Relaxed structures: I4/mmm In(110) on P21/c Pd7Se2(10-1)

10 cells of In(110) on 2 of Pd7Se2(10-1), with [2-2-1] along [101]; the film is strained by +2.2% and +1.4% in the plane and −3.0% along its normal. The learned potential PET-MAD placed the film on the substrate, for up to three pairs of terminations. DFT then relaxed up to 6 Å on each side of the interface, with the rest of the substrate held and the rest of the film rigid, and the same atoms of each slab alone.

The interface (In50Pd70Se20), relaxed in r2SCAN+rVV10:
140
Lattice="0 10.6619 0 -10.7283 0 0 0 0 35.84" pbc="T T F"
Se -6.822 5.776 6.904
Se -1.458 5.776 6.904
Pd -6.176 0.146 7.483
Pd -0.812 0.146 7.483
Pd -5.804 3.083 7.469
Pd -0.44 3.083 7.469
Pd -8.687 7.183 7.658
Pd -3.323 7.183 7.658
Se -9.392 9.567 7.71
Se -4.028 9.567 7.71
Pd -8.442 4.171 7.763
Pd -3.078 4.171 7.763
Pd -5.998 8.039 7.863
Pd -0.633 8.039 7.863
Pd -8.728 1.359 8.046
Pd -3.363 1.359 8.046
Pd -10.639 5.479 8.756
Pd -5.274 5.479 8.756
Se -6.604 1.714 9.281
Se -1.24 1.714 9.281
Pd -7.774 9.523 9.592
Pd -2.41 9.523 9.592
Pd -9.876 2.971 9.958
Pd -4.512 2.971 9.958
Pd -7.422 6.739 9.978
Pd -2.058 6.739 9.978
Pd -10.397 10.627 10.086
Pd -5.033 10.627 10.086
Pd -7.192 3.954 10.209
Pd -1.828 3.954 10.209
Pd -10.085 7.828 10.432
Pd -4.721 7.828 10.432
Se -9.258 5.247 10.757
Se -3.894 5.247 10.757
Pd -8.07 1.372 11.219
Pd -2.705 1.372 11.219
Se -6.776 8.417 11.685
Se -1.412 8.417 11.685
Pd -5.895 5.654 12.136
Pd -0.531 5.654 12.136
Pd -5.797 2.803 12.329
Pd -0.433 2.803 12.329
Pd -8.889 9.56 12.331
Pd -3.524 9.56 12.331
Pd -8.479 6.715 12.629
Pd -3.115 6.715 12.629
Pd -6.206 10.62 12.627
Pd -0.842 10.62 12.627
Pd -8.577 3.864 12.822
Pd -3.213 3.864 12.822
Se -9.52 1.21 13.159
Se -4.131 1.191 13.185
Pd -5.352 8.046 13.639
Pd -0.019 8.051 13.652
Se -6.539 4.269 14.211
Se -1.256 4.223 14.336
Pd -7.527 1.595 14.558
Pd -2.157 1.636 14.619
Pd -7.579 9.303 14.733
Pd -9.857 5.434 14.812
Pd -4.467 5.467 14.843
Pd -2.242 9.425 14.77
Pd -7.113 6.512 15.017
Pd -1.787 6.537 15.042
Pd -10.283 2.624 15.193
Pd -4.931 2.651 15.154
Pd -10.075 10.483 15.218
Pd -4.81 10.49 15.247
Se -9.276 7.71 15.528
Se -3.915 7.763 15.559
Pd -7.903 3.918 16.173
Pd -2.642 4.029 16.361
Se -6.941 0.228 16.503
Se -1.353 0.269 16.59
Pd -0.609 8.388 16.972
Pd -5.922 8.234 17.091
Pd -3.486 1.462 17.299
Pd -5.67 5.411 17.375
Pd -0.251 5.636 17.376
Pd -8.899 1.472 17.498
Pd -8.243 6.438 17.542
Pd -8.663 9.294 17.482
Pd -3.311 9.374 17.47
Pd -2.884 6.567 17.646
Pd -6.144 2.266 17.701
Pd -0.792 2.481 17.831
Se -9.369 3.929 18.103
Se -4.203 3.688 18.27
In -5.233 10.429 18.924
In -9.974 7.558 19.21
Pd -0.064 10.38 19.189
In -1.784 4.713 19.317
In -4.771 7.115 19.36
In -1.988 8.368 19.535
In -2.411 1.017 19.742
In -7.215 5.265 19.709
Pd -7.256 8.089 19.705
In -8.136 10.642 19.754
In -10.163 2.195 20.235
In -6.277 2.52 20.387
In -4.467 5.161 21.797
In -1.021 6.536 21.806
In -8.806 7.341 21.954
In -5.975 8.409 22.039
In -0.037 10.181 21.999
In -4.074 1.659 22.137
In -1.452 3.397 22.062
In -8.648 4.035 22.163
In -3.097 9.206 22.162
In -7.649 0.731 22.512
In -2.327 0.667 24.418
In -9.836 1.733 24.418
In -6.618 2.799 24.418
In -3.399 3.865 24.418
In -0.181 4.932 24.418
In -7.691 5.998 24.418
In -4.472 7.064 24.418
In -1.254 8.13 24.418
In -8.764 9.196 24.418
In -5.545 10.263 24.418
In -7.69 0.66 26.685
In -4.471 1.726 26.685
In -1.253 2.792 26.685
In -8.762 3.858 26.685
In -5.544 4.925 26.685
In -2.325 5.991 26.685
In -9.835 7.057 26.685
In -6.617 8.123 26.685
In -3.398 9.19 26.685
In -0.18 10.256 26.685
In -2.325 0.663 28.971
In -9.835 1.729 28.971
In -6.617 2.795 28.971
In -3.398 3.861 28.971
In -0.18 4.928 28.971
In -7.689 5.994 28.971
In -4.471 7.06 28.971
In -1.252 8.126 28.971
In -8.762 9.192 28.971
In -5.544 10.258 28.971

The strained slab of I4/mmm In(110) alone (In50), relaxed in r2SCAN+rVV10:
50
Lattice="0 10.6619 0 -10.7283 0 0 0 0 22.4" pbc="T T F"
In -2.234 0.778 6.506
In -9.743 1.844 6.506
In -6.525 2.91 6.506
In -3.307 3.976 6.506
In -0.088 5.043 6.506
In -7.598 6.109 6.506
In -4.379 7.175 6.506
In -1.161 8.241 6.506
In -8.671 9.307 6.506
In -5.452 10.373 6.506
In -7.598 0.777 8.86
In -4.379 1.843 8.86
In -1.161 2.909 8.86
In -8.671 3.976 8.86
In -5.452 5.042 8.86
In -2.234 6.108 8.86
In -9.743 7.174 8.86
In -6.525 8.24 8.86
In -3.307 9.307 8.86
In -0.088 10.373 8.86
In -2.233 0.778 11.199
In -9.743 1.844 11.199
In -6.525 2.91 11.199
In -3.306 3.976 11.199
In -0.088 5.043 11.199
In -7.598 6.109 11.199
In -4.379 7.175 11.199
In -1.161 8.241 11.199
In -8.67 9.307 11.199
In -5.452 10.373 11.199
In -7.596 0.771 13.466
In -4.378 1.837 13.466
In -1.159 2.903 13.466
In -8.669 3.969 13.466
In -5.451 5.035 13.466
In -2.232 6.102 13.466
In -9.742 7.168 13.466
In -6.524 8.234 13.466
In -3.305 9.3 13.466
In -0.087 10.367 13.466
In -2.232 0.773 15.752
In -9.742 1.84 15.752
In -6.524 2.906 15.752
In -3.305 3.972 15.752
In -0.087 5.038 15.752
In -7.596 6.104 15.752
In -4.378 7.171 15.752
In -1.159 8.237 15.752
In -8.669 9.303 15.752
In -5.451 10.369 15.752

The interface (In50Pd70Se20), relaxed in r2SCAN+rVV10:
140
Lattice="0 10.6619 0 -10.7283 0 0 0 0 35.84" pbc="T T F"
Pd -8.044 9.741 6.842
Pd -2.68 9.741 6.842
Se -6.8 5.551 6.981
Se -1.436 5.551 6.981
Pd -5.691 0.225 7.622
Pd -0.327 0.225 7.622
Pd -5.83 3.059 7.601
Pd -0.465 3.059 7.601
Pd -8.774 6.923 7.68
Pd -3.41 6.923 7.68
Pd -6.194 7.893 7.817
Pd -0.83 7.893 7.817
Pd -8.524 4.13 7.899
Pd -3.16 4.13 7.899
Pd -8.63 1.439 8.183
Pd -3.266 1.439 8.183
Se -9.595 9.102 8.46
Se -4.231 9.102 8.46
Pd -10.71 5.46 8.958
Pd -5.345 5.46 8.958
Se -6.592 1.667 9.442
Se -1.228 1.667 9.442
Pd -7.504 9.672 9.823
Pd -2.14 9.672 9.823
Pd -9.894 2.951 10.116
Pd -4.529 2.951 10.116
Pd -7.52 6.809 10.105
Pd -2.156 6.809 10.105
Pd -10.252 0.069 10.342
Pd -4.888 0.069 10.342
Pd -7.209 3.951 10.352
Pd -1.845 3.951 10.352
Pd -10.149 7.844 10.601
Pd -4.785 7.844 10.601
Se -9.266 5.215 10.922
Se -3.902 5.215 10.922
Pd -8.036 1.434 11.438
Pd -2.671 1.434 11.438
Se -6.823 8.343 11.938
Se -1.459 8.343 11.938
Pd -5.895 5.654 12.312
Pd -0.531 5.654 12.312
Pd -5.797 2.803 12.506
Pd -0.433 2.803 12.506
Pd -8.889 9.56 12.508
Pd -3.524 9.56 12.508
Pd -8.479 6.715 12.806
Pd -3.115 6.715 12.806
Pd -6.206 10.62 12.804
Pd -0.842 10.62 12.804
Pd -8.51 3.859 12.971
Pd -3.183 3.863 12.987
Se -9.52 1.198 13.344
Se -4.148 1.179 13.347
Pd -5.34 8.035 13.884
Pd -0.003 8.044 13.854
Se -6.617 4.201 14.548
Se -1.262 4.18 14.527
Pd -2.125 1.614 14.777
Pd -7.523 1.68 14.758
Pd -9.831 5.4 14.881
Pd -4.488 5.475 14.916
Pd -2.29 9.242 14.878
Pd -7.641 9.284 14.865
Pd -1.802 6.463 15.227
Pd -4.86 2.631 15.287
Pd -7.126 6.483 15.294
Pd -10.211 2.67 15.357
Pd -4.733 10.434 15.444
Pd -10.167 10.526 15.401
Se -9.271 7.622 15.728
Se -3.934 7.71 15.916
Pd -2.705 4.037 16.543
Se -6.89 0.146 16.597
Se -1.574 0.053 16.649
Pd -7.951 4.036 16.667
Pd -0.532 8.358 17.099
Pd -5.977 8.402 17.327
Pd -3.444 1.433 17.443
Pd -0.175 5.219 17.368
Pd -5.368 5.775 17.524
Pd -8.841 1.404 17.575
Pd -8.662 9.302 17.578
Pd -6.105 2.131 17.795
Pd -0.794 2.203 17.855
Pd -8.439 6.555 17.903
Pd -2.545 6.611 17.951
Se -4.366 3.702 18.381
Se -9.535 3.569 18.535
In -4.755 10.277 18.859
In -10.473 10.448 19.073
In -1.797 4.338 19.314
In -7.002 4.877 19.378
In -10.723 7.038 19.369
In -4.477 7.293 19.588
In -7.446 8.238 19.73
Pd -2.023 8.89 19.688
In -2.337 1.065 19.959
In -7.549 1.317 19.963
In -9.374 3.435 21.519
In -3.528 3.382 21.644
In -5.186 0.61 21.789
In -2.036 6.101 21.815
In -6.404 3.617 21.922
In -0.313 9.212 21.889
In -3.378 8.88 22.026
In -9.484 6.39 22.084
In -8.09 9.92 22.087
In -6.057 6.949 22.247
In -0.793 1.646 22.436
In -9.297 0.587 24.489
In -6.078 1.653 24.489
In -2.86 2.72 24.489
In -10.369 3.786 24.489
In -7.151 4.852 24.489
In -3.932 5.918 24.489
In -0.714 6.984 24.489
In -8.224 8.051 24.489
In -5.005 9.117 24.489
In -1.787 10.183 24.489
In -3.931 0.58 26.755
In -0.713 1.647 26.755
In -8.223 2.713 26.755
In -5.004 3.779 26.755
In -1.786 4.845 26.755
In -9.296 5.911 26.755
In -6.077 6.977 26.755
In -2.858 8.044 26.755
In -10.368 9.11 26.755
In -7.15 10.176 26.755
In -9.295 0.583 29.041
In -6.077 1.649 29.041
In -2.858 2.715 29.041
In -10.368 3.782 29.041
In -7.15 4.848 29.041
In -3.931 5.914 29.041
In -0.713 6.98 29.041
In -8.223 8.046 29.041
In -5.004 9.113 29.041
In -1.786 10.179 29.041

The interface (In50Pd70Se20), relaxed in r2SCAN+rVV10:
140
Lattice="0 10.6619 0 -10.7283 0 0 0 0 35.84" pbc="T T F"
Pd -6.073 0.18 7.02
Pd -0.709 0.18 7.02
Pd -5.782 3.104 7.032
Pd -0.418 3.104 7.032
Se -9.29 9.539 6.98
Se -3.926 9.539 6.98
Pd -8.637 7.218 7.253
Pd -3.273 7.218 7.253
Pd -8.212 4.516 7.41
Pd -2.848 4.516 7.41
Pd -8.739 1.301 7.626
Pd -3.375 1.301 7.626
Pd -5.922 8.153 7.572
Pd -0.558 8.153 7.572
Pd -10.672 5.524 8.148
Pd -5.308 5.524 8.148
Se -6.617 1.747 8.79
Se -1.252 1.747 8.79
Pd -7.887 9.486 9.043
Pd -2.523 9.486 9.043
Pd -9.839 3.053 9.45
Pd -4.475 3.053 9.45
Pd -7.359 6.68 9.468
Pd -1.995 6.68 9.468
Pd -10.435 0.003 9.639
Pd -5.071 0.003 9.639
Pd -7.155 3.958 9.774
Pd -1.791 3.958 9.774
Pd -10.057 7.8 9.972
Pd -4.693 7.8 9.972
Se -9.291 5.308 10.179
Se -3.927 5.308 10.179
Pd -8.089 1.37 10.717
Pd -2.724 1.37 10.717
Se -6.787 8.435 11.144
Se -1.423 8.435 11.144
Pd -5.869 5.641 11.698
Pd -0.505 5.641 11.698
Pd -5.797 2.803 11.826
Pd -0.433 2.803 11.826
Pd -8.889 9.56 11.828
Pd -3.524 9.56 11.828
Pd -8.479 6.715 12.126
Pd -3.115 6.715 12.126
Pd -6.206 10.62 12.124
Pd -0.842 10.62 12.124
Pd -8.577 3.864 12.319
Pd -3.213 3.864 12.319
Se -9.505 1.175 12.693
Se -4.141 1.175 12.693
Pd -5.407 8.058 13.12
Pd -10.724 8.067 13.183
Se -6.617 4.268 13.736
Se -1.188 4.252 13.726
Pd -2.099 1.652 14.034
Pd -7.505 1.516 14.176
Pd -2.272 9.433 14.2
Pd -4.524 5.516 14.315
Pd -7.626 9.353 14.26
Pd -9.858 5.489 14.421
Pd -1.831 6.534 14.477
Pd -10.169 2.674 14.578
Pd -4.923 2.683 14.579
Pd -7.188 6.559 14.554
Pd -10.112 10.508 14.828
Pd -4.811 10.498 14.78
Se -3.93 7.823 15.018
Se -9.28 7.761 15.165
Pd -2.61 4.074 15.678
Pd -7.888 3.932 15.779
Se -1.505 0.175 16.055
Se -6.845 0.018 16.19
Pd -0.721 8.296 16.289
Pd -5.821 8.358 16.536
Pd -3.414 1.55 16.649
Pd -5.755 5.601 16.738
Pd -8.81 1.41 16.919
Pd -0.491 5.535 16.85
Pd -0.747 2.376 16.985
Pd -6.029 2.116 17.118
Pd -3.119 6.754 17.053
Pd -8.477 6.376 17.183
Se -4.26 3.81 17.444
Pd -8.49 9.147 17.41
Se -9.572 3.807 17.558
Pd -3.211 9.551 17.587
Pd -0.231 10.388 18.168
In -10.441 7.67 18.668
Pd -6.242 10.035 18.874
Se -6.789 5.637 18.984
Se -1.872 5.918 18.997
In -4.67 7.772 19.017
In -4.116 0.927 19.187
In -8.745 0.411 19.492
In -6.981 2.817 19.467
In -0.803 1.921 19.674
In -3.177 3.704 20.006
In -7.798 8.095 19.97
In -1.918 9.377 19.973
In -9.737 4.89 20.171
In -4.996 5.574 21.431
In -6.037 10.197 21.606
In -0.358 7.282 21.878
In -5.322 2.459 22.008
In -8.75 2.634 22.042
In -3.605 8.143 22.115
In -2.379 0.77 22.19
In -9.757 10.232 22.225
In -1.189 3.944 22.297
In -7.834 6.19 22.301
In -7.65 0.731 24.355
In -0.14 1.797 24.355
In -3.358 2.863 24.355
In -6.577 3.93 24.355
In -9.796 4.996 24.355
In -2.286 6.062 24.355
In -5.504 7.128 24.355
In -8.723 8.194 24.355
In -1.213 9.261 24.355
In -4.431 10.327 24.355
In -2.287 0.724 26.621
In -5.505 1.79 26.621
In -8.724 2.857 26.621
In -1.214 3.923 26.621
In -4.432 4.989 26.621
In -7.651 6.055 26.621
In -0.141 7.121 26.621
In -3.36 8.188 26.621
In -6.578 9.254 26.621
In -9.797 10.32 26.621
In -7.651 0.727 28.907
In -0.141 1.793 28.907
In -3.36 2.859 28.907
In -6.578 3.925 28.907
In -9.797 4.992 28.907
In -2.287 6.058 28.907
In -5.505 7.124 28.907
In -8.724 8.19 28.907
In -1.214 9.256 28.907
In -4.433 10.323 28.907
